Relaxed structures: Sb4Se3

The amount of Te in Sb4Se3 was varied, by putting it in place of one Se atom (site 3 of 3) in cells of 42 and 14 atoms. In each cell the atoms and the lattice relaxed.

Te substituting for Se (site 3 of 3) in Sb4Se3 (R-3m), 5.56% Te, relaxed in r2SCAN+D3(BJ) (VASP):
42
Lattice="-0.0023 -7.1456 0.0011 -6.1871 -3.5747 -0.0011 2.0552 -1.1866 -27.1021" pbc="T T T"
Sb -0.007 -7.16 -25.924
Sb -4.147 -7.135 -25.926
Sb -2.053 -3.562 -25.925
Sb -2.087 -8.324 -24.325
Sb -4.113 -4.752 -24.326
Sb -0.006 -4.781 -24.325
Te -0.003 -2.38 -21.741
Se -4.129 -9.527 -21.515
Se -2.066 -5.954 -21.515
Sb -4.086 -7.17 -19.984
Sb -0.006 -7.094 -19.984
Sb -2.11 -3.596 -19.985
Se -2.034 -8.355 -18.196
Se -4.161 -4.783 -18.196
Se -0.004 -4.724 -18.195
Sb -0.003 -2.381 -16.378
Sb -4.129 -9.528 -16.347
Sb -2.066 -5.954 -16.347
Se -4.112 -7.155 -14.879
Se -0.004 -7.125 -14.878
Se -2.082 -3.582 -14.879
Se -2.066 -8.336 -12.14
Se -4.133 -4.764 -12.142
Se -0.006 -4.758 -12.141
Sb -4.132 -9.526 -10.662
Sb -2.069 -5.953 -10.662
Sb -0.005 -2.379 -10.662
Se -4.127 -7.146 -8.822
Se -0.008 -7.142 -8.821
Se -2.069 -3.57 -8.822
Sb -2.068 -8.335 -7.039
Sb -4.129 -4.763 -7.041
Sb -0.005 -4.762 -7.04
Se -4.133 -9.528 -5.521
Se -2.068 -5.95 -5.521
Se -0.003 -2.381 -5.52
Sb -4.126 -7.147 -2.938
Sb -0.004 -7.146 -2.935
Sb -2.064 -3.572 -2.936
Sb -2.066 -8.336 -1.334
Sb -4.126 -4.765 -1.34
Sb -0.002 -4.763 -1.339

Te substituting for Se (site 3 of 3) in Sb4Se3 (R-3m), 5.56% Te, relaxed in rev-vdW-DF2 (VASP):
42
Lattice="-0.0029 -7.2229 0.0015 -6.2537 -3.614 -0.0015 2.0738 -1.1973 -26.5505" pbc="T T T"
Sb -4.2 -7.208 -25.397
Sb -0.012 -7.242 -25.395
Sb -2.074 -3.595 -25.397
Sb -2.121 -8.408 -23.77
Sb -4.156 -4.797 -23.772
Sb -0.012 -4.837 -23.77
Te -0.004 -2.406 -21.366
Se -4.175 -9.63 -21.186
Se -2.09 -6.018 -21.186
Sb -4.126 -7.251 -19.615
Sb -0.008 -7.162 -19.615
Sb -2.141 -3.638 -19.617
Se -2.054 -8.447 -17.829
Se -4.21 -4.837 -17.83
Se -0.005 -4.771 -17.828
Sb -4.175 -9.631 -15.977
Sb -2.09 -6.018 -15.977
Sb -0.004 -2.406 -15.988
Se -4.158 -7.232 -14.485
Se -0.007 -7.201 -14.483
Se -2.106 -3.62 -14.485
Se -2.09 -8.426 -11.982
Se -4.179 -4.815 -11.984
Se -0.008 -4.809 -11.983
Sb -4.178 -9.629 -10.488
Sb -2.092 -6.017 -10.488
Sb -0.006 -2.404 -10.487
Se -4.174 -7.223 -8.638
Se -0.011 -7.219 -8.636
Se -2.093 -3.607 -8.638
Sb -2.092 -8.425 -6.86
Sb -4.175 -4.815 -6.86
Sb -0.006 -4.812 -6.858
Se -4.181 -9.63 -5.312
Se -2.093 -6.014 -5.312
Se -0.005 -2.405 -5.311
Sb -4.175 -7.223 -2.94
Sb -0.003 -7.221 -2.937
Sb -2.087 -3.613 -2.938
Sb -2.091 -8.426 -1.312
Sb -4.173 -4.816 -1.313
Sb -0.004 -4.813 -1.312

Te substituting for Se (site 3 of 3) in Sb4Se3 (R-3m), 16.7% Te, relaxed in r2SCAN+D3(BJ) (VASP):
14
Lattice="-4.1448 0 0 2.0724 -3.5895 0 2.0724 1.1965 27.1971" pbc="T T T"
Sb 0 -2.393 1.05
Sb 0 0 2.642
Te -2.072 -1.197 5.494
Sb 0 -2.393 7.265
Se 0 0 9.051
Sb -2.072 -1.197 10.872
Se 0 -2.393 12.336
Se 0 0 15.067
Sb 2.072 -1.197 16.53
Se 0 -2.393 18.368
Sb 0 0 20.138
Se 2.072 -1.197 21.649
Sb 0 -2.393 24.164
Sb 0 0 25.755

Te substituting for Se (site 3 of 3) in Sb4Se3 (R-3m), 16.7% Te, relaxed in rev-vdW-DF2 (VASP):
14
Lattice="-4.1883 0 0 2.0942 -3.6272 0 2.0942 1.2091 26.6647" pbc="T T T"
Sb 0 -2.418 1.04
Sb 0 0 2.658
Te -2.094 -1.209 5.285
Sb 0 -2.418 7.078
Se 0 0 8.864
Sb -2.094 -1.209 10.693
Se 0 -2.418 12.178
Se 0 0 14.68
Sb 2.094 -1.209 16.163
Se 0 -2.418 18.008
Sb 0 0 19.778
Se 2.094 -1.209 21.314
Sb 0 -2.418 23.648
Sb 0 0 25.266
